Relaxed structures from a DFT study of a neutral Si atom on P's site in clean InP(001)-2×4 with mixed dimers

They can include metastable forms and reference structures, such as a clean host or a free molecule. Learned potentials proposed many of the starting structures, and made any amorphous part.

A slab (H24In82P81Si, net moment 0.7 μB), relaxed in r2SCAN+rVV10 with the first 56 atoms held:
188
Lattice="16.6476 0 0 0 16.6476 0 0 0 27.5" pbc="T T F"
H 0.994 0 6
H 3.168 0 6
H 7.33 0 6
H 9.317 0 6
H 11.492 0 6
H 15.654 0 6
H 3.168 4.162 6
H 5.155 4.162 6
H 7.33 4.162 6
H 11.492 4.162 6
H 13.479 4.162 6
H 15.654 4.162 6
H 0.994 8.324 6
H 3.168 8.324 6
H 7.33 8.324 6
H 9.317 8.324 6
H 11.492 8.324 6
H 15.654 8.324 6
H 3.168 12.486 6
H 5.155 12.486 6
H 7.33 12.486 6
H 11.492 12.486 6
H 13.479 12.486 6
H 15.654 12.486 6
P 2.081 0 6.929
P 6.243 0 6.929
P 10.405 0 6.929
P 14.567 0 6.929
P 2.081 4.162 6.929
P 6.243 4.162 6.929
P 10.405 4.162 6.929
P 14.567 4.162 6.929
P 2.081 8.324 6.929
P 6.243 8.324 6.929
P 10.405 8.324 6.929
P 14.567 8.324 6.929
P 2.081 12.486 6.929
P 6.243 12.486 6.929
P 10.405 12.486 6.929
P 14.567 12.486 6.929
In 2.081 2.081 8.4
In 6.243 2.081 8.4
In 10.405 2.081 8.4
In 14.567 2.081 8.4
In 2.081 6.243 8.4
In 6.243 6.243 8.4
In 10.405 6.243 8.4
In 14.567 6.243 8.4
In 2.081 10.405 8.4
In 6.243 10.405 8.4
In 10.405 10.405 8.4
In 14.567 10.405 8.4
In 2.081 14.567 8.4
In 6.243 14.567 8.4
In 10.405 14.567 8.4
In 14.567 14.567 8.4
P 4.177 2.04 9.872
P 12.512 2.043 9.873
P 0.02 2.107 9.871
P 8.344 2.109 9.868
P 0.021 6.216 9.869
P 8.344 6.213 9.867
P 4.177 6.276 9.875
P 12.51 6.277 9.876
P 0.02 10.423 9.871
P 4.177 10.372 9.873
P 8.343 10.433 9.868
P 12.512 10.374 9.873
P 0.021 14.54 9.868
P 8.344 14.537 9.869
P 4.176 14.6 9.878
P 12.511 14.602 9.878
In 0.042 -0.002 11.32
In 8.367 -0.001 11.313
In 4.18 4.155 11.309
In 12.556 4.158 11.312
In 0.043 8.316 11.334
In 8.365 8.322 11.312
In 4.176 12.483 11.315
In 12.557 12.485 11.315
In 4.222 0 11.396
In 12.605 0.002 11.396
In 0.09 4.165 11.371
In 8.417 4.162 11.368
In 4.224 8.327 11.391
In 12.6 8.329 11.389
In 0.09 12.483 11.357
In 8.415 12.485 11.369
P 6.315 0.006 12.829
P 10.465 0.006 12.786
P 2.149 4.166 12.84
P 6.284 4.16 12.763
P 10.499 4.16 12.809
P 14.635 4.171 12.801
P 2.119 8.305 12.83
P 6.316 8.324 12.827
P 10.461 8.324 12.783
P 2.131 12.484 12.85
P 6.28 12.479 12.765
P 10.5 12.479 12.81
P 14.648 12.488 12.807
P 2.104 16.638 12.837
P 14.658 8.309 12.87
P 14.675 16.643 12.879
In 2.078 2.089 14.308
In 6.308 2.108 14.27
In 10.463 2.082 14.272
In 14.694 2.117 14.308
In 6.291 6.22 14.26
In 10.48 6.247 14.262
In 2.077 10.39 14.306
In 6.307 10.422 14.268
In 10.462 10.395 14.27
In 14.689 10.419 14.304
In 6.28 14.545 14.251
In 14.686 14.538 14.33
In 2.084 14.559 14.331
In 10.491 14.57 14.251
In 2.068 6.23 14.36
In 14.699 6.213 14.361
P 4.202 2.1 15.709
P 8.385 2.121 15.741
P 12.571 2.102 15.709
P 4.223 6.208 15.732
P 8.385 6.222 15.688
P 12.547 6.212 15.734
P 4.2 10.416 15.708
P 8.384 10.442 15.739
P 12.569 10.416 15.708
P 4.202 14.538 15.736
P 8.386 14.547 15.668
P 12.569 14.54 15.736
P 0.062 2.07 15.89
Si 0.062 6.217 15.946
P 0.059 10.433 15.886
P 0.061 14.549 15.917
In 4.186 0.013 17.135
In 12.596 0.014 17.134
In 4.177 8.323 17.134
In 8.381 8.307 17.132
In 12.601 8.326 17.139
In 8.383 16.628 17.12
In 4.233 4.14 17.23
In 12.529 4.143 17.229
In 8.389 4.205 17.236
In 4.232 12.458 17.218
In 8.388 12.535 17.217
In 12.524 12.459 17.216
In 0.06 0.007 17.387
In 0.069 4.142 17.437
In 0.049 8.334 17.38
In 0.063 12.468 17.426
P 10.485 8.26 18.549
P 6.293 16.571 18.549
P 10.483 16.576 18.539
P 6.283 8.253 18.555
P 6.333 4.194 18.726
P 10.436 4.198 18.735
P 6.333 12.53 18.709
P 10.433 12.531 18.718
P 2.208 0.053 18.847
P 14.566 0.056 18.854
P 2.227 4.063 18.921
P 14.544 4.069 18.91
P 2.209 8.39 18.857
P 14.558 8.397 18.874
P 2.217 12.416 18.89
P 14.548 12.417 18.881
In 3.223 6.246 19.817
In 13.545 6.245 19.821
In 3.235 14.574 19.821
In 13.537 14.573 19.818
In 3.48 2.044 20.028
In 6.466 1.999 20.048
In 10.305 1.996 20.047
In 13.294 2.052 20.024
In 6.468 10.339 20.032
In 10.302 10.338 20.037
In 3.468 10.373 20.007
In 13.295 10.381 20.015
In 6.037 6.272 20.3
In 10.732 6.281 20.299
In 6.044 14.596 20.297
In 10.727 14.605 20.294
In 8.382 7.451 21.33
In 8.386 15.764 21.344
P 8.385 1.647 21.7
P 8.382 9.984 21.685

A slab (H24In82P81Si, net moment 1 μB), relaxed in r2SCAN+rVV10 with the first 56 atoms held:
188
Lattice="16.6476 0 0 0 16.6476 0 0 0 27.5" pbc="T T F"
H 0.994 0 6
H 3.168 0 6
H 7.33 0 6
H 9.317 0 6
H 11.492 0 6
H 15.654 0 6
H 3.168 4.162 6
H 5.155 4.162 6
H 7.33 4.162 6
H 11.492 4.162 6
H 13.479 4.162 6
H 15.654 4.162 6
H 0.994 8.324 6
H 3.168 8.324 6
H 7.33 8.324 6
H 9.317 8.324 6
H 11.492 8.324 6
H 15.654 8.324 6
H 3.168 12.486 6
H 5.155 12.486 6
H 7.33 12.486 6
H 11.492 12.486 6
H 13.479 12.486 6
H 15.654 12.486 6
P 2.081 0 6.929
P 6.243 0 6.929
P 10.405 0 6.929
P 14.567 0 6.929
P 2.081 4.162 6.929
P 6.243 4.162 6.929
P 10.405 4.162 6.929
P 14.567 4.162 6.929
P 2.081 8.324 6.929
P 6.243 8.324 6.929
P 10.405 8.324 6.929
P 14.567 8.324 6.929
P 2.081 12.486 6.929
P 6.243 12.486 6.929
P 10.405 12.486 6.929
P 14.567 12.486 6.929
In 2.081 2.081 8.4
In 6.243 2.081 8.4
In 10.405 2.081 8.4
In 14.567 2.081 8.4
In 2.081 6.243 8.4
In 6.243 6.243 8.4
In 10.405 6.243 8.4
In 14.567 6.243 8.4
In 2.081 10.405 8.4
In 6.243 10.405 8.4
In 10.405 10.405 8.4
In 14.567 10.405 8.4
In 2.081 14.567 8.4
In 6.243 14.567 8.4
In 10.405 14.567 8.4
In 14.567 14.567 8.4
P 4.171 2.05 9.873
P 12.514 2.047 9.877
P 0.02 2.107 9.87
P 8.342 2.111 9.869
P 0.021 6.219 9.867
P 8.352 6.213 9.853
P 4.168 6.267 9.871
P 12.515 6.279 9.877
P 0.021 10.424 9.869
P 4.166 10.378 9.87
P 8.351 10.434 9.855
P 12.517 10.369 9.876
P 0.02 14.537 9.866
P 8.342 14.537 9.868
P 4.172 14.596 9.874
P 12.512 14.601 9.878
In 8.358 -0.002 11.309
In 4.185 4.16 11.325
In 12.543 4.164 11.315
In 0.028 8.32 11.328
In 8.339 8.321 11.32
In 4.184 12.483 11.325
In 12.543 12.483 11.315
In 0.04 16.643 11.32
In 4.219 0 11.39
In 12.594 0.001 11.395
In 0.089 4.164 11.362
In 8.399 4.174 11.364
In 4.205 8.322 11.404
In 12.602 8.325 11.4
In 0.088 12.483 11.363
In 8.398 12.478 11.364
P 6.306 0.004 12.826
P 10.454 0.006 12.785
P 6.278 4.13 12.781
P 10.486 4.163 12.807
P 14.641 4.167 12.803
P 2.079 8.313 12.84
Si 6.315 8.33 12.841
P 10.47 8.331 12.771
P 6.277 12.51 12.78
P 10.486 12.48 12.807
P 14.641 12.489 12.803
P 2.101 16.636 12.835
P 2.13 4.168 12.851
P 14.667 8.316 12.883
P 2.129 12.484 12.85
P 14.669 16.639 12.875
In 6.242 6.22 14.241
In 10.463 6.259 14.248
In 2.084 2.081 14.308
In 6.301 2.09 14.277
In 10.443 2.082 14.267
In 14.675 2.107 14.304
In 2.084 6.238 14.345
In 14.671 6.211 14.335
In 2.085 10.4 14.319
In 6.279 10.429 14.258
In 10.432 10.395 14.266
In 14.671 10.432 14.31
In 14.675 14.535 14.331
In 2.083 14.557 14.335
In 6.27 14.559 14.26
In 10.473 14.569 14.251
P 4.193 2.098 15.72
P 12.555 2.101 15.703
P 8.365 6.215 15.679
P 12.55 6.218 15.731
P 12.548 10.429 15.703
P 4.187 10.45 15.739
P 4.192 14.542 15.749
P 12.556 14.542 15.733
P 8.376 14.553 15.681
P 8.376 2.118 15.751
P 4.184 6.194 15.769
P 8.367 10.464 15.751
P 0.053 2.09 15.874
P 0.048 6.222 15.915
P 0.048 10.418 15.879
P 0.053 14.547 15.912
In 4.169 0.012 17.148
In 12.586 0.014 17.132
In 4.171 8.339 17.131
In 8.359 8.309 17.107
In 12.579 8.34 17.127
In 8.373 16.628 17.134
In 12.509 4.144 17.216
In 8.374 4.213 17.23
In 8.376 12.543 17.235
In 12.51 12.466 17.22
In 4.204 4.129 17.251
In 4.204 12.477 17.253
In 0.052 0.013 17.382
In 0.056 4.138 17.429
In 0.048 8.337 17.383
In 0.057 12.464 17.433
P 10.468 8.256 18.534
P 10.48 16.577 18.548
P 6.275 8.254 18.552
P 6.277 16.576 18.561
P 6.318 4.207 18.726
P 10.427 4.207 18.729
P 6.319 12.538 18.73
P 10.429 12.538 18.735
P 14.56 0.055 18.844
P 2.184 8.383 18.844
P 14.553 8.381 18.84
P 2.187 0.057 18.851
P 2.183 4.089 18.921
P 14.538 4.1 18.873
P 2.184 12.431 18.925
P 14.539 12.422 18.878
In 3.21 6.258 19.826
In 13.518 6.256 19.817
In 3.213 14.584 19.85
In 13.528 14.575 19.827
In 6.463 2.012 20.037
In 10.293 2.005 20.034
In 3.443 2.052 20.029
In 13.303 2.06 19.998
In 6.456 10.335 20.032
In 10.276 10.329 20.025
In 3.442 10.377 20.021
In 13.295 10.381 20.007
In 6.02 6.281 20.304
In 10.704 6.29 20.299
In 6.028 14.604 20.317
In 10.718 14.612 20.315
In 8.359 7.45 21.345
In 8.372 15.773 21.354
P 8.379 1.661 21.698
P 8.371 9.984 21.695

A slab (H24In82P81Si, net moment 0.9 μB), relaxed in r2SCAN+rVV10 with the first 56 atoms held:
188
Lattice="16.6476 0 0 0 16.6476 0 0 0 27.5" pbc="T T F"
H 0.994 0 6
H 3.168 0 6
H 7.33 0 6
H 9.317 0 6
H 11.492 0 6
H 15.654 0 6
H 3.168 4.162 6
H 5.155 4.162 6
H 7.33 4.162 6
H 11.492 4.162 6
H 13.479 4.162 6
H 15.654 4.162 6
H 0.994 8.324 6
H 3.168 8.324 6
H 7.33 8.324 6
H 9.317 8.324 6
H 11.492 8.324 6
H 15.654 8.324 6
H 3.168 12.486 6
H 5.155 12.486 6
H 7.33 12.486 6
H 11.492 12.486 6
H 13.479 12.486 6
H 15.654 12.486 6
P 2.081 0 6.929
P 6.243 0 6.929
P 10.405 0 6.929
P 14.567 0 6.929
P 2.081 4.162 6.929
P 6.243 4.162 6.929
P 10.405 4.162 6.929
P 14.567 4.162 6.929
P 2.081 8.324 6.929
P 6.243 8.324 6.929
P 10.405 8.324 6.929
P 14.567 8.324 6.929
P 2.081 12.486 6.929
P 6.243 12.486 6.929
P 10.405 12.486 6.929
P 14.567 12.486 6.929
In 2.081 2.081 8.4
In 6.243 2.081 8.4
In 10.405 2.081 8.4
In 14.567 2.081 8.4
In 2.081 6.243 8.4
In 6.243 6.243 8.4
In 10.405 6.243 8.4
In 14.567 6.243 8.4
In 2.081 10.405 8.4
In 6.243 10.405 8.4
In 10.405 10.405 8.4
In 14.567 10.405 8.4
In 2.081 14.567 8.4
In 6.243 14.567 8.4
In 10.405 14.567 8.4
In 14.567 14.567 8.4
P 4.175 2.047 9.878
P 12.514 2.046 9.878
P 0.019 2.106 9.871
P 8.344 2.11 9.87
P 0.012 6.228 9.859
P 8.346 6.217 9.867
P 4.187 6.277 9.866
P 12.511 6.279 9.878
P 0.009 10.42 9.858
P 4.185 10.365 9.867
P 8.346 10.428 9.868
P 12.514 10.367 9.877
P 0.019 14.54 9.867
P 8.344 14.535 9.869
P 4.175 14.597 9.878
P 12.511 14.599 9.879
In 4.165 4.17 11.313
In 12.556 4.162 11.318
In 0.055 8.326 11.34
In 8.369 8.321 11.319
In 4.164 12.472 11.312
In 12.555 12.482 11.318
In 0.043 16.644 11.318
In 8.361 16.645 11.312
In 4.221 -0.001 11.392
In 12.601 0 11.396
In 0.097 4.174 11.355
In 8.407 4.166 11.369
In 4.197 8.321 11.411
In 12.591 8.324 11.402
In 0.093 12.478 11.354
In 8.406 12.482 11.369
P 6.311 0.002 12.83
P 10.46 0.003 12.786
P 6.273 4.161 12.766
P 10.496 4.158 12.808
P 14.651 4.17 12.805
P 6.325 8.326 12.82
P 10.46 8.327 12.794
P 6.272 12.476 12.765
P 10.494 12.479 12.808
P 14.649 12.483 12.806
P 2.103 16.636 12.835
P 2.129 4.145 12.86
Si 2.104 8.309 12.857
P 14.654 8.313 12.875
P 2.127 12.504 12.859
P 14.673 16.637 12.878
In 2.082 2.071 14.306
In 6.302 2.106 14.267
In 10.452 2.078 14.269
In 14.682 2.108 14.303
In 2.071 6.242 14.33
In 6.263 6.228 14.255
In 10.482 6.244 14.259
In 14.689 6.218 14.338
In 2.066 10.397 14.302
In 6.29 10.417 14.269
In 10.45 10.402 14.276
In 14.684 10.42 14.311
In 6.273 14.539 14.252
In 14.681 14.531 14.331
In 2.08 14.566 14.331
In 10.482 14.567 14.253
P 4.2 2.095 15.715
P 8.378 2.118 15.743
P 12.563 2.098 15.706
P 8.376 6.22 15.676
P 12.564 6.211 15.739
P 4.195 10.439 15.727
P 8.372 10.446 15.743
P 12.56 10.426 15.711
P 4.197 14.537 15.742
P 8.379 14.545 15.674
P 12.564 14.538 15.737
P 4.196 6.19 15.756
P 0.055 2.086 15.881
P 0.051 6.197 15.941
P 0.047 10.435 15.901
P 0.055 14.546 15.919
In 4.181 0.007 17.14
In 12.589 0.011 17.134
In 4.173 8.331 17.121
In 8.371 8.304 17.121
In 12.585 8.334 17.131
In 8.374 16.625 17.125
In 4.237 4.129 17.238
In 12.516 4.136 17.224
In 8.38 4.208 17.226
In 4.234 12.469 17.239
In 8.379 12.534 17.228
In 12.517 12.465 17.227
In 0.049 0.01 17.385
In 0.048 4.127 17.446
In 0.051 8.333 17.369
In 0.048 12.467 17.445
P 10.475 8.252 18.542
P 10.478 16.575 18.543
P 6.28 8.249 18.551
P 6.284 16.57 18.56
P 6.335 4.196 18.734
P 10.429 4.2 18.73
P 6.333 12.538 18.733
P 10.428 12.531 18.73
P 2.195 0.05 18.844
P 2.191 8.376 18.837
P 14.559 8.376 18.847
P 14.559 0.053 18.854
P 2.206 4.085 18.902
P 14.534 4.082 18.898
P 2.203 12.422 18.903
P 14.538 12.428 18.9
In 13.527 6.25 19.819
In 3.218 6.252 19.818
In 3.222 14.575 19.837
In 13.521 14.58 19.836
In 3.452 2.046 20.017
In 6.463 2.002 20.045
In 10.286 1.999 20.038
In 13.292 2.046 20.022
In 6.45 10.333 20.032
In 10.286 10.328 20.031
In 3.446 10.371 20.006
In 13.299 10.376 20.007
In 6.027 6.274 20.296
In 10.711 6.281 20.299
In 6.031 14.602 20.317
In 10.712 14.609 20.307
In 8.368 7.452 21.339
In 8.374 15.769 21.356
P 8.377 1.655 21.706
P 8.369 9.983 21.69
